Relaxed point defects in VMg4S5 (I4/m)

Each is one defect in a periodic cell, named by the atoms that it adds and removes. Nearby atoms may have rearranged, and its site needn't be the most stable one. Unless it was free, the lattice is the bulk crystal's, which may come from another functional.

One V vacancy (Mg32S40V7, net moment 2 μB), relaxed in r2SCAN+rVV10:
79
Lattice="0.0008 -0.0004 10.2947 8.1671 -8.1671 -5.1464 8.1661 8.1676 -15.4417" pbc="T T T"
S 13.924 0.784 -15.468
S 12.245 4.067 -15.468
S 13.043 -1.672 -12.902
S 11.449 1.671 -12.916
S 9.838 4.873 -12.889
Mg 13.921 0.805 -12.837
S 12.23 -4.081 -10.323
Mg 13.15 -1.604 -10.321
S 10.564 -0.796 -10.321
S 13.81 0.827 -10.32
Mg 11.463 1.633 -10.321
S 8.973 2.414 -10.321
Mg 9.825 4.91 -10.321
S 7.395 5.788 -10.323
S 9.837 -3.288 -7.772
Mg 10.62 -0.816 -7.756
Mg 13.921 0.805 -7.803
S 6.499 3.289 -7.775
S 9.839 4.874 -7.755
Mg 8.972 -5.75 -7.682
S 13.043 -1.674 -7.74
S 8.168 0.001 -7.748
S 11.449 1.671 -7.727
Mg 8.987 2.452 -7.74
Mg 7.364 5.753 -7.684
S 8.994 -5.645 -5.173
Mg 9.798 -3.294 -5.173
S 7.37 -2.394 -5.174
Mg 13.07 -1.641 -5.174
S 10.574 -0.81 -5.174
V 8.168 0.001 -5.174
S 5.762 0.812 -5.174
Mg 11.43 1.636 -5.174
S 8.966 2.395 -5.175
Mg 6.538 3.296 -5.176
Mg 9.777 4.986 -5.174
S 7.342 5.646 -5.175
Mg 8.973 -5.751 -2.664
Mg 7.364 5.752 -2.666
S 6.498 -4.872 -2.593
S 9.837 -3.287 -2.573
Mg 7.35 -2.451 -2.608
S 4.887 -1.669 -2.621
Mg 10.621 -0.817 -2.591
S 8.169 0.001 -2.6
Mg 5.716 0.818 -2.592
S 3.294 1.676 -2.608
Mg 8.988 2.452 -2.61
S 6.5 3.289 -2.577
V 4.085 4.084 -2.601
S 8.942 -5.787 -0.025
Mg 6.512 -4.909 -0.027
Mg 9.808 -3.25 -0.025
S 7.364 -2.412 -0.027
Mg 4.874 -1.631 -0.028
S 2.526 -0.826 -0.028
V 8.169 0.001 -0.027
S 5.773 0.798 -0.027
Mg 3.186 1.606 -0.027
Mg 6.529 3.251 -0.029
S 4.106 4.083 -0.026
S 6.498 -4.872 2.54
V 4.085 -4.083 2.547
Mg 2.415 -0.804 2.489
Mg 5.716 0.818 2.538
V 4.085 4.084 2.546
Mg 7.35 -2.45 2.556
S 4.887 -1.67 2.567
S 3.294 1.674 2.554
S 0 0 2.701
Mg 6.56 -4.985 5.121
S 4.092 -4.066 5.12
Mg 4.907 -1.634 5.12
S 2.413 -0.783 5.12
V 0.002 0 5.12
Mg 3.267 1.643 5.12
S 0.003 0.001 7.539
V 4.086 -4.083 7.694
Mg 2.416 -0.803 7.75
